Relaxed crystal structures

RaPbO3 (Imma), relaxed in r2SCAN:
{"group": "Imma", "cell": {"a": 6.125, "b": 8.655, "c": 6.16}, "sites": [["Ra", "4e", 0, 0.25, 0.501], ["Pb", "4a", 0, 0, 0], ["O", "4e", 0, 0.25, 0.0374], ["O", "8g", 0.25, 0.9803, 0.25]]}

Ba3Pb2O7 (I4/mmm), relaxed in r2SCAN:
{"group": "I4/mmm", "cell": {"a": 4.315, "c": 21.801}, "sites": [["Ba", "2b", 0, 0, 0.5], ["Ba", "4e", 0, 0, 0.3154], ["Pb", "4e", 0, 0, 0.0988], ["O", "2a", 0, 0, 0], ["O", "8g", 0, 0.5, 0.0971], ["O", "4e", 0, 0, 0.1974]]}

BaPbO3 (Imma), relaxed in PBE:
{"group": "Imma", "cell": {"a": 6.12, "b": 8.652, "c": 6.199}, "sites": [["Ba", "4e", 0, 0.25, 0.5079], ["Pb", "4a", 0, 0, 0], ["O", "4e", 0, 0.25, 0.0753], ["O", "8g", 0.25, 0.9562, 0.25]]}

Cs2Pb2O5 (C2/m), relaxed in r2SCAN:
{"group": "C2/m", "cell": {"a": 12.322, "b": 4.175, "c": 7.765, "beta": 99.27}, "sites": [["Cs", "4i", 0.6045, 0, 0.855], ["Pb", "4i", 0.1455, 0, 0.3946], ["O", "2c", 0, 0, 0.5], ["O", "4i", 0.1257, 0, 0.1338], ["O", "4i", 0.3196, 0, 0.5152]]}

RaBaPb2O6 (Imm2), relaxed in r2SCAN:
{"group": "Imm2", "cell": {"a": 6.089, "b": 8.594, "c": 6.141}, "sites": [["Ba", "2a", 0, 0, 0.504], ["Ra", "2b", 0, 0.5, 0.4977], ["Pb", "4d", 0, 0.2498, -0.0005], ["O", "2a", 0, 0, 0.0591], ["O", "2b", 0, 0.5, 0.9522], ["O", "8e", 0.2549, 0.7207, 0.2442]]}
